Relaxed crystal structures

Mg2Be2ON2 (R-3m), relaxed in r2SCAN:
{"group": "R-3m", "cell": {"a": 2.949, "c": 22.468}, "sites": [["O", "3a", 0, 0, 0], ["Mg", "6c", 0, 0, 0.3877], ["N", "6c", 0, 0, 0.2168], ["Be", "6c", 0, 0, 0.1381]]}

Mg5I2O12 (R-3), relaxed in r2SCAN:
{"group": "R-3", "cell": {"a": 5.1, "c": 26.802}, "sites": [["Mg", "3a", 0, 0, 0], ["Mg", "6c", 0, 0, 0.1538], ["Mg", "6c", 0, 0, 0.2631], ["I", "6c", 0, 0, 0.4168], ["O", "18f", 0.6429, 0.6856, 0.0447], ["O", "18f", 0.0017, 0.6305, 0.123]]}

Mg3SeO6 (R-3), relaxed in r2SCAN:
{"group": "R-3", "cell": {"a": 8.381, "c": 10.039}, "sites": [["Se", "3a", 0, 0, 0], ["Se", "3b", 0, 0, 0.5], ["Mg", "18f", 0.0419, 0.2657, 0.2085], ["O", "18f", 0.0297, 0.1934, 0.4023], ["O", "18f", 0.1825, 0.1546, 0.1087]]}

Mg7Si2Sb2 (Cmm2), relaxed in r2SCAN:
{"group": "Cmm2", "cell": {"a": 9.318, "b": 8.945, "c": 6.527}, "sites": [["Mg", "2a", 0, 0, 0.3976], ["Mg", "2b", 0, 0.5, -0.0037], ["Mg", "2b", 0, 0.5, 0.483], ["Mg", "4c", 0.25, 0.25, 0.0033], ["Mg", "4c", 0.25, 0.25, 0.4738], ["Si", "4d", 0.265, 0, 0.2397], ["Sb", "4e", 0, 0.2332, 0.7366]]}

CaMg7Si4 (P-43m), relaxed in r2SCAN:
{"group": "P-43m", "cell": {"a": 6.449}, "sites": [["Ca", "1a", 0, 0, 0], ["Mg", "1b", 0.5, 0.5, 0.5], ["Mg", "3c", 0, 0.5, 0.5], ["Mg", "3d", 0.5, 0, 0], ["Si", "4e", 0.2559, 0.2559, 0.2559]]}

CaMg15Si8 (F-43m), relaxed in r2SCAN:
{"group": "F-43m", "cell": {"a": 12.789}, "sites": [["Ca", "4a", 0, 0, 0], ["Mg", "4b", 0.5, 0.5, 0.5], ["Mg", "4c", 0.25, 0.25, 0.25], ["Mg", "4d", 0.75, 0.75, 0.75], ["Mg", "24f", 0.2533, 0, 0], ["Mg", "24g", 0.0009, 0.25, 0.25], ["Si", "16e", 0.128, 0.128, 0.128], ["Si", "16e", 0.6251, 0.6251, 0.6251]]}

CaMg15Si8 (R3m), relaxed in r2SCAN:
{"group": "R3m", "cell": {"a": 9.11, "c": 21.92}, "sites": [["Ca", "3a", 0, 0, 0.8992], ["Mg", "3a", 0, 0, 0.4956], ["Mg", "3a", 0, 0, 0.2495], ["Mg", "3a", 0, 0, 0.7506], ["Mg", "9b", 0.4936, 0.5064, 0.0026], ["Mg", "9b", 0.5102, 0.4898, 0.4988], ["Mg", "9b", 0.4862, 0.5138, 0.2552], ["Mg", "9b", 0.4886, 0.5114, 0.7443], ["Si", "3a", 0, 0, 0.125], ["Si", "3a", 0, 0, 0.6306], ["Si", "9b", 0.5019, 0.4981, 0.1285], ["Si", "9b", 0.5024, 0.4976, 0.6224]]}

CaMg15Si8 (Pm), relaxed in r2SCAN:
{"group": "Pm", "cell": {"a": 7.053, "b": 8.449, "c": 8.037, "beta": 89.5}, "sites": [["Ca", "1a", 0.0243, 0, 0.6807], ["Mg", "1b", 0.0277, 0.5, 0.662], ["Mg", "1a", 0.5299, 0, 0.8332], ["Mg", "1b", 0.5278, 0.5, 0.8347], ["Mg", "2c", 0.9671, 0.255, 0.3335], ["Mg", "2c", 0.4662, 0.2484, 0.1646], ["Mg", "1a", 0.1424, 0, 0.065], ["Mg", "1b", 0.1416, 0.5, 0.0622], ["Mg", "1a", 0.64, 0, 0.434], ["Mg", "1b", 0.6318, 0.5, 0.4367], ["Mg", "2c", 0.8571, 0.2565, 0.9399], ["Mg", "2c", 0.358, 0.2526, 0.5589], ["Si", "1a", 0.2587, 0, 0.3718], ["Si", "1b", 0.2495, 0.5, 0.3744], ["Si", "1a", 0.7565, 0, 0.1161], ["Si", "1b", 0.7519, 0.5, 0.1252], ["Si", "2c", 0.7379, 0.2554, 0.6221], ["Si", "2c", 0.2489, 0.2523, 0.8778]]}
